Relaxed structures: C2/m NbSb2(001) on F-43m ZnS(100)

3 cells of NbSb2(001) on 4 of ZnS(100), with [1-30] along [01-1]; the film is strained by +4.7% and −2.1% in the plane and −0.5% along its normal. The learned potential PET-MAD placed the film on the substrate, for up to three pairs of terminations. DFT then relaxed up to 6 Å on each side of the interface, with the rest of the substrate held and the rest of the film rigid, and the same atoms of each slab alone.

The interface (12 Nb, 28 S, 24 Sb and 28 Zn atoms), relaxed in r2SCAN+rVV10:
92
Lattice="0 7.595 0 -7.595 0 0 0 0 44.8" pbc="T T F"
Zn -5.702 1.901 6.837
Zn -1.904 5.698 6.837
S -3.593 1.901 7.033
S -0.215 1.901 7.037
S -7.39 5.699 7.033
S -4.012 5.699 7.037
Zn -3.8 0.003 8.424
Zn -0.002 0.001 8.424
Zn -3.799 3.799 8.424
Zn -0.002 3.801 8.424
S -5.698 0.018 9.776
S -5.699 3.783 9.774
S -1.901 3.815 9.776
S -1.901 7.58 9.774
Zn -5.696 1.901 11.135
Zn -1.898 1.899 11.114
Zn -5.696 5.696 11.114
Zn -1.898 5.698 11.135
S -3.798 1.899 12.457
S 0 1.899 12.457
S -3.798 5.696 12.457
S 0 5.696 12.457
Zn -3.798 0 13.8
Zn 0 0 13.8
Zn -3.798 3.798 13.8
Zn 0 3.798 13.8
S -5.696 0 15.143
S -1.899 0 15.143
S -5.696 3.798 15.143
S -1.899 3.798 15.143
Zn -5.696 1.899 16.485
Zn -1.899 1.899 16.485
Zn -5.696 5.696 16.485
Zn -1.899 5.696 16.485
S -3.798 1.899 17.828
S 0 1.899 17.828
S -3.798 5.696 17.828
S 0 5.696 17.828
Zn -3.74 3.804 19.15
Zn -0.076 3.816 19.166
Zn -7.574 7.579 19.211
Zn -3.804 7.583 19.152
S -5.696 3.825 20.368
S -1.933 7.553 20.527
S -1.919 3.908 20.59
S -5.64 7.542 20.553
Zn -5.786 1.98 21.683
Zn -2.142 1.9 21.757
Zn -5.435 5.566 21.871
Zn -1.832 5.823 22.108
S -0.158 1.612 22.965
S -3.962 2.298 23.13
S -7.31 5.52 23.17
S -3.765 5.64 23.579
Zn -0.759 3.637 24.058
Zn -5.488 0.902 24.246
Nb -3.18 3.728 25.291
Nb -5.721 6.133 25.339
Nb -0.454 1.174 25.438
Sb -3.305 0.84 26.017
Sb -6.009 3.308 26.007
Sb -0.971 5.912 26.06
Sb -1.362 2.955 27.531
Sb -3.878 5.474 27.527
Sb -6.369 0.361 27.57
Nb -4.197 2.605 28.127
Nb -6.713 5.106 28.141
Nb -1.666 0.09 28.203
Sb -3.596 0.648 30.163
Sb -6.128 3.179 30.163
Sb -1.064 5.711 30.163
Sb -0.57 1.192 30.625
Sb -3.102 3.724 30.625
Sb -5.633 6.255 30.625
Nb -2.51 1.774 32.619
Nb -5.041 4.306 32.619
Nb -7.573 6.837 32.619
Sb -5.383 1.416 33.201
Sb -0.32 3.948 33.201
Sb -2.852 6.48 33.201
Sb -0.768 0.98 34.82
Sb -3.3 3.512 34.82
Sb -5.831 6.044 34.82
Nb -3.657 0.618 35.38
Nb -6.189 3.149 35.38
Nb -1.125 5.681 35.38
Sb -5.652 1.158 37.376
Sb -0.588 3.69 37.376
Sb -3.12 6.221 37.376
Sb -2.778 1.493 38.008
Sb -5.31 4.025 38.008
Sb -0.246 6.557 38.008

The strained slab of C2/m NbSb2(001) alone (12 Nb and 24 Sb atoms), relaxed in r2SCAN+rVV10:
36
Lattice="0 7.595 0 -7.595 0 0 0 0 25.6" pbc="T T F"
Sb -3.589 0.687 6.612
Sb -6.12 3.218 6.612
Sb -1.057 5.75 6.612
Nb -0.757 0.987 6.693
Nb -3.289 3.519 6.694
Nb -5.821 6.05 6.693
Sb -6.39 0.419 8.581
Sb -1.327 2.951 8.581
Sb -3.859 5.483 8.581
Nb -1.706 0.039 8.977
Nb -4.238 2.571 8.977
Nb -6.769 5.102 8.977
Sb -3.626 0.632 11.075
Sb -6.157 3.163 11.075
Sb -1.094 5.695 11.075
Sb -0.6 1.176 11.538
Sb -3.131 3.708 11.538
Sb -5.663 6.239 11.538
Nb -2.539 1.758 13.532
Nb -5.071 4.29 13.532
Nb -0.008 6.821 13.532
Sb -5.413 1.4 14.114
Sb -0.35 3.932 14.114
Sb -2.881 6.464 14.114
Sb -0.797 0.964 15.733
Sb -3.329 3.496 15.733
Sb -5.861 6.028 15.733
Nb -3.687 0.602 16.292
Nb -6.218 3.133 16.292
Nb -1.155 5.665 16.292
Sb -5.681 1.142 18.289
Sb -0.618 3.674 18.289
Sb -3.15 6.205 18.289
Sb -2.808 1.477 18.92
Sb -5.339 4.009 18.92
Sb -0.276 6.541 18.92

The interface (12 Nb, 28 S, 24 Sb and 28 Zn atoms), relaxed in r2SCAN+rVV10:
92
Lattice="0 7.595 0 -7.595 0 0 0 0 46.08" pbc="T T F"
S -0.004 1.899 6.673
S -3.802 5.696 6.673
Zn -0.004 0.452 8.283
Zn -0.002 3.349 8.281
Zn -3.801 4.25 8.283
Zn -3.8 7.146 8.281
S -5.699 0.003 9.544
S -1.905 0.003 9.546
S -5.702 3.801 9.546
S -1.901 3.8 9.544
Zn -5.673 1.902 10.899
Zn -1.927 1.902 10.9
Zn -5.725 5.699 10.9
Zn -1.876 5.699 10.899
S -0.003 1.899 12.226
S -3.8 5.696 12.226
S -3.8 1.899 12.255
S -0.003 5.697 12.255
Zn -3.798 0 13.582
Zn 0 0 13.582
Zn -3.798 3.798 13.582
Zn 0 3.798 13.582
S -5.696 0 14.924
S -1.899 0 14.924
S -5.696 3.798 14.924
S -1.899 3.798 14.924
Zn -5.696 1.899 16.267
Zn -1.899 1.899 16.267
Zn -5.696 5.696 16.267
Zn -1.899 5.696 16.267
S -3.798 1.899 17.609
S 0 1.899 17.609
S -3.798 5.696 17.609
S 0 5.696 17.609
Zn -3.798 0 18.952
Zn 0 0 18.952
Zn -3.798 3.798 18.952
Zn 0 3.798 18.952
S -1.91 0.022 20.332
S -5.671 3.848 20.268
S -1.927 3.778 20.279
S -5.681 7.572 20.299
Zn -5.572 1.926 21.533
Zn -2.052 5.674 21.615
Zn -1.901 1.939 21.705
Zn -5.668 5.699 21.703
S -0.109 5.43 22.842
S -7.444 1.937 22.865
S -3.821 2.013 23.065
S -3.81 5.787 23.154
Zn -0.015 7.457 23.803
Zn -6.965 3.69 24.475
Zn -3.967 0.154 24.556
Zn -4.269 3.86 24.588
S -1.502 1.04 25.318
S -6.18 6.645 25.49
Nb -3.185 1.815 26.849
Nb -5.752 4.537 26.778
Nb -0.552 7.047 26.901
Sb -6.059 1.635 27.33
Sb -0.995 4.155 27.271
Sb -3.524 6.575 27.352
Sb -3.968 3.705 28.928
Sb -1.403 1.2 29.019
Sb -6.424 6.248 29.047
Nb -4.269 0.826 29.49
Nb -6.831 3.383 29.529
Nb -1.734 5.908 29.536
Sb -6.21 1.432 31.538
Sb -1.147 3.963 31.538
Sb -3.678 6.495 31.538
Sb -3.184 1.976 32.001
Sb -5.716 4.508 32.001
Sb -0.653 7.039 32.001
Nb -2.592 0.026 33.995
Nb -5.124 2.558 33.995
Nb -0.061 5.09 33.995
Sb -0.402 2.2 34.576
Sb -2.934 4.732 34.576
Sb -5.466 7.264 34.576
Sb -3.382 1.764 36.196
Sb -5.914 4.296 36.196
Sb -0.85 6.828 36.196
Nb -6.271 1.402 36.755
Nb -1.208 3.933 36.755
Nb -3.739 6.465 36.755
Sb -0.671 1.942 38.752
Sb -3.202 4.474 38.752
Sb -5.734 7.006 38.752
Sb -5.392 2.277 39.383
Sb -0.329 4.809 39.383
Sb -2.86 7.341 39.383

The interface (12 Nb, 28 S, 24 Sb and 28 Zn atoms), relaxed in r2SCAN+rVV10:
92
Lattice="0 7.595 0 -7.595 0 0 0 0 48" pbc="T T F"
S -0.004 1.899 7.365
S -3.802 5.696 7.365
Zn -0.004 0.452 8.974
Zn -0.002 3.349 8.973
Zn -3.801 4.25 8.974
Zn -3.8 7.146 8.973
S -5.699 0.003 10.236
S -1.905 0.003 10.238
S -5.702 3.801 10.238
S -1.901 3.8 10.236
Zn -5.673 1.902 11.59
Zn -1.927 1.902 11.592
Zn -5.725 5.699 11.592
Zn -1.876 5.699 11.59
S -3.8 1.899 12.947
S -0.003 1.899 12.918
S -3.8 5.696 12.918
S -0.003 5.697 12.947
Zn -3.798 0 14.273
Zn 0 0 14.273
Zn -3.798 3.798 14.273
Zn 0 3.798 14.273
S -5.696 0 15.616
S -1.899 0 15.616
S -5.696 3.798 15.616
S -1.899 3.798 15.616
Zn -5.696 1.899 16.958
Zn -1.899 1.899 16.958
Zn -5.696 5.696 16.958
Zn -1.899 5.696 16.958
S -3.798 1.899 18.301
S 0 1.899 18.301
S -3.798 5.696 18.301
S 0 5.696 18.301
Zn -3.798 0 19.643
Zn 0 0 19.643
Zn -3.798 3.798 19.643
Zn 0 3.798 19.643
S -5.698 3.798 20.972
S -1.898 3.777 20.988
S -5.709 7.59 20.987
S -1.891 7.59 20.997
Zn -5.777 1.903 22.309
Zn -5.658 5.687 22.327
Zn -1.844 5.674 22.326
Zn -1.953 1.89 22.358
S -3.895 2.018 23.631
S -0.049 1.8 23.738
S -7.546 5.462 23.673
S -3.74 5.854 23.655
Zn -7.329 7.408 24.85
Zn -3.871 0.15 25.025
Zn -3.967 3.977 24.97
Zn -7.556 3.596 25.26
S -2.068 3.799 26.326
S -5.66 7.506 26.443
Sb -2.571 1.427 27.01
Sb -5.626 3.853 27.017
Sb -0.622 6.521 27.273
Nb -3.321 3.515 28.75
Nb -5.893 6.176 28.736
Nb -0.67 1.131 29.024
Sb -3.032 6.378 29.307
Sb -5.437 1.432 29.471
Sb -0.424 3.965 29.474
Sb -5.082 4.354 30.944
Sb -2.553 1.841 31.025
Sb -7.571 6.878 31.046
Nb -7.232 2.187 31.632
Nb -2.229 4.69 31.581
Nb -4.717 7.206 31.605
Sb -5.303 1.575 33.596
Sb -0.24 4.106 33.596
Sb -2.771 6.638 33.596
Sb -0.784 1.081 34.058
Sb -3.316 3.612 34.058
Sb -5.847 6.144 34.058
Nb -6.436 0.479 36.087
Nb -1.372 3.01 36.087
Nb -3.904 5.542 36.087
Sb -3.533 0.85 36.508
Sb -6.065 3.381 36.508
Sb -1.001 5.913 36.508
Sb -0.654 1.197 38.281
Sb -3.186 3.728 38.281
Sb -5.717 6.26 38.281
Nb -5.268 1.647 38.595
Nb -0.205 4.179 38.595
Nb -2.737 6.71 38.595
Sb -4.346 0.036 40.669
Sb -6.878 2.568 40.669
Sb -1.814 5.1 40.669

The strained slab of C2/m NbSb2(001) alone (12 Nb and 24 Sb atoms), relaxed in r2SCAN+rVV10:
36
Lattice="0 7.595 0 -7.595 0 0 0 0 26.88" pbc="T T F"
Sb -6.687 0.292 6.593
Sb -4.07 5.282 6.593
Sb -2.805 1.567 6.687
Nb -0.831 1.138 8.554
Nb -3.234 3.539 8.555
Nb -5.839 6.125 8.63
Sb -5.423 1.504 8.977
Sb -0.389 3.98 9.002
Sb -2.864 6.542 8.978
Sb -5.064 4.315 10.677
Sb -0.055 6.902 10.677
Sb -2.521 1.85 10.769
Nb -4.771 7.193 11.071
Nb -7.258 2.174 11.189
Nb -2.193 4.705 11.189
Sb -5.308 1.576 13.191
Sb -0.245 4.108 13.191
Sb -2.776 6.64 13.191
Sb -0.789 1.082 13.653
Sb -3.32 3.614 13.653
Sb -5.852 6.146 13.653
Nb -6.44 0.48 15.681
Nb -1.377 3.012 15.681
Nb -3.909 5.543 15.681
Sb -3.538 0.851 16.102
Sb -6.069 3.383 16.102
Sb -1.006 5.915 16.102
Sb -0.659 1.198 17.876
Sb -3.19 3.73 17.876
Sb -5.722 6.262 17.876
Nb -5.273 1.649 18.189
Nb -0.21 4.18 18.189
Nb -2.741 6.712 18.189
Sb -4.351 0.038 20.264
Sb -6.883 2.57 20.264
Sb -1.819 5.101 20.264
